Relaxed crystal structures

Ta5Ge6 (P-1), no spin, relaxed in r2SCAN:
{"group": "P-1", "cell": {"a": 6.724, "b": 6.771, "c": 8.587, "alpha": 95.49, "beta": 102.39, "gamma": 90.67}, "sites": [["Ta", "1a", 0, 0, 0], ["Ta", "1e", 0.5, 0.5, 0], ["Ta", "2i", 0.2173, 0.6987, 0.2246], ["Ta", "2i", 0.8892, 0.3513, 0.2223], ["Ta", "2i", 0.3934, 0.1993, 0.1998], ["Ta", "2i", 0.7429, 0.878, 0.2251], ["Ge", "2i", 0.37, 0.8659, 0.0106], ["Ge", "2i", 0.1294, 0.3707, -0.0028], ["Ge", "2i", 0.1236, 0.0638, 0.3449], ["Ge", "2i", 0.5759, 0.5515, 0.324], ["Ge", "2i", -0.0123, 0.6646, 0.4456], ["Ge", "2i", 0.6532, 0.1803, 0.4584]]}

TaGe (P4/nmm), relaxed in r2SCAN:
{"group": "P4/nmm", "origin": 2, "cell": {"a": 3.492, "c": 5.492}, "sites": [["Ta", "2c", 0.25, 0.25, 0.1397], ["Ge", "2c", 0.25, 0.25, 0.6408]]}

Ta2Ge3 (I4/mmm), relaxed in r2SCAN:
{"group": "I4/mmm", "cell": {"a": 3.379, "c": 14.306}, "sites": [["Ta", "4e", 0, 0, 0.3985], ["Ge", "2a", 0, 0, 0], ["Ge", "4e", 0, 0, 0.1975]]}

TaGe2 (Fddd), relaxed in r2SCAN:
{"group": "Fddd", "origin": 1, "cell": {"a": 8.877, "b": 4.968, "c": 8.812}, "sites": [["Ta", "8a", 0, 0, 0], ["Ge", "16e", 0.3449, 0, 0]]}
